Relaxed structures from a DFT study of a Si dangling bond (backed by two O and one Ge) near the interface of SiO2 on Ge(001)

They can include metastable forms and reference structures, such as a clean host or a free molecule. Learned potentials proposed many of the starting structures, and made any amorphous part.

A reaction's end (Ge96H5O71Si30, charge +1), relaxed in HSE06:
202
Lattice="11.3532 0 0 0 11.3532 0 -0.0758 -0.4005 28.642" pbc="T T T"
O 0.085 5.626 0.291
O 6.328 10.626 0.405
Ge 9.668 10.104 0.682
Ge 6.837 6.838 0.822
Ge 10.333 4.367 0.862
Ge 3.617 3.674 0.973
Ge 6.881 1.066 1.067
Ge 1.972 1.829 1.063
Ge 1.165 6.783 1.073
Ge 4.641 9.881 1.054
Ge 8.501 5.518 2.084
Ge 11.133 8.535 2.082
Ge 0.077 2.741 2.329
Ge 5.431 2.661 2.271
Ge 2.966 11.31 2.287
Ge 2.718 5.457 2.401
Ge 8.571 -0.02 2.462
Ge 5.63 8.202 2.466
Ge 7.052 4.101 3.548
Ge 1.359 9.83 3.538
Ge 9.824 7.027 3.591
Ge 9.975 1.406 3.793
Ge 4.127 6.873 3.807
Ge 7.093 9.78 3.751
Ge 4.242 1.269 3.88
Ge 1.341 4.131 3.882
Ge 8.448 2.773 5.112
Ge 5.656 5.477 5.102
Ge 11.231 5.626 5.115
Ge 2.699 8.395 5.084
Ge 8.488 8.363 5.149
Ge 0.022 11.234 5.099
Ge 2.787 2.699 5.234
Ge 5.668 11.179 5.199
Ge 9.838 4.196 6.547
Ge 7.041 6.938 6.532
Ge 4.159 9.777 6.533
Ge 9.931 9.8 6.526
Ge 1.369 1.272 6.6
Ge 7.082 1.298 6.557
Ge 4.246 4.111 6.588
Ge 1.324 6.992 6.561
Ge 11.276 2.739 7.931
Ge 2.786 5.555 7.944
Ge 5.596 8.352 7.924
Ge 8.498 11.216 7.943
Ge 5.646 2.688 8.001
Ge 8.441 5.566 8.001
Ge 11.294 8.398 8.009
Ge 2.782 11.202 7.991
Ge 7.026 9.788 9.33
Ge 4.208 1.261 9.401
Ge 9.885 1.31 9.353
Ge 1.367 4.123 9.369
Ge 7.048 4.128 9.416
Ge 4.199 6.961 9.378
Ge 9.863 6.972 9.424
Ge 1.359 9.815 9.425
Ge 11.282 -0.079 10.796
Ge 2.777 2.684 10.799
Ge 8.471 2.683 10.794
Ge 5.607 5.544 10.807
Ge 11.309 5.533 10.804
Ge 2.799 8.385 10.793
Ge 8.415 8.403 10.803
Ge 5.625 11.183 10.795
Ge 7.049 1.251 12.197
Ge 4.21 4.094 12.208
Ge 9.906 4.07 12.211
Ge 1.385 6.978 12.194
Ge 6.999 6.982 12.24
Ge 4.201 9.786 12.245
Ge 9.818 9.879 12.179
Ge 1.352 1.289 12.258
Ge 8.451 5.502 13.545
Ge 11.286 8.479 13.494
Ge 5.645 2.65 13.605
Ge 2.803 5.527 13.593
Ge 2.746 -0.176 13.658
Ge 8.409 -0.125 13.7
Ge 11.295 2.681 13.717
Ge 5.575 8.38 13.719
Ge 9.909 6.979 14.808
Ge 4.165 1.269 15.02
Ge 7.088 4.071 14.993
Ge 1.339 4.211 15.067
Ge 4.138 6.942 15.115
Ge 1.34 9.74 15.089
Ge 9.85 1.254 15.157
Ge 6.982 9.8 15.16
Ge 0.361 6.165 16.206
Ge 3.04 2.998 16.305
Ge 5.501 5.307 16.346
Ge 2.22 7.838 16.349
Ge 8.684 8.441 16.285
Ge 8.798 3.053 16.415
Ge 5.526 -0.081 16.519
Ge 11.015 10.88 16.486
H 9.893 4.111 16.552
O 4.255 4.164 16.836
O 9.976 9.5 16.806
O 6.542 1.083 17.368
O 10.838 5.998 17.749
O 6.427 5.689 17.82
O 8.252 7.633 17.783
H 2.507 8.189 17.806
O 4.58 10.433 17.777
O 2.456 2.363 17.854
O 8.366 2.72 18.101
O 5.698 8.099 18.117
O -0.037 -0.051 18.181
Si 6.915 7.085 18.485
Si 7.019 1.995 18.617
O 1.201 4.466 18.802
Si 5.147 9.4 18.892
O 5.919 3.079 19.039
Si 2.255 3.306 19.149
Si 0.104 5.579 19.178
O 8.927 10.644 19.247
Si 10.528 10.757 19.491
O 3.592 4.078 19.585
O 6.383 10.029 19.691
O 0.768 6.897 19.848
O 7.253 1.125 19.948
O 4.016 8.907 19.914
O 10.977 9.271 19.93
O 7.226 7.038 20.094
Si 7.622 10.927 20.145
Si 5.055 3.808 20.163
O 10.349 4.951 20.152
O 1.781 2.402 20.401
O 5.594 5.238 20.62
O 10.822 0.444 20.69
Si 0.454 8.195 20.757
O 9.515 2.67 21.237
Si 6.88 5.94 21.248
Si 3.359 8.431 21.299
O 1.821 8.904 21.254
Si 9.556 4.28 21.375
O 8.064 4.862 21.376
O 4.969 2.954 21.534
O 3.349 6.812 21.465
O 7.899 10.629 21.699
O 1.704 4.564 21.839
Si 10.431 1.479 21.854
Si 1.649 2.918 21.931
O 11.064 7.662 22.102
O 0.354 2.193 22.527
Si 2.683 5.72 22.467
O 4.142 9.151 22.514
O 10.296 4.617 22.781
O 6.53 6.486 22.753
O 2.841 2.491 22.922
Si 4.234 3.308 22.932
O 9.686 0.659 23.034
Si 8.206 0.037 23.085
O 3.896 4.883 23.155
O 7.194 1.274 23.32
O 4.826 0.213 23.48
O 1.78 6.587 23.49
Si 0.378 7.404 23.557
Si 4.315 10.076 23.819
Si 5.817 1.296 24.144
O 5.176 2.772 24.109
Si 9.92 5.178 24.239
O 8.341 5.409 24.241
O 0.637 8.845 24.222
Si 7.053 6.348 24.296
O 7.984 10.312 24.261
O 10.711 6.563 24.477
O 2.889 10.245 24.544
O 7.476 7.808 24.824
O 5.457 9.437 24.778
Si 7.036 9.322 25.101
Si 1.644 9.531 25.257
O 10.226 4.165 25.469
O 6.119 5.662 25.463
O 6.115 0.982 25.715
O 8.324 2.418 26.064
O 2.263 8.381 26.221
O 0.797 10.58 26.154
Si 9.204 3.667 26.616
Si 6.902 1.982 26.708
H 10.325 7.682 26.687
O 7.315 9.694 26.658
Si 6.518 4.894 26.85
O 6.026 3.342 26.887
O 8.147 4.858 27.023
H 10.253 7.495 27.406
Si 0.724 10.817 27.749
Si 2.483 8.405 27.805
O 9.934 3.177 27.967
O 1.47 0.857 28.076
O 7.215 1.26 28.119
H 3.869 3.636 28.177
O 5.883 5.561 28.195
O 4.01 8.844 28.154
Si 7.477 9.321 28.191
O 2.146 6.969 28.424
O 7.334 7.757 28.43
O 10.594 10.837 28.379
O 1.506 9.551 28.455
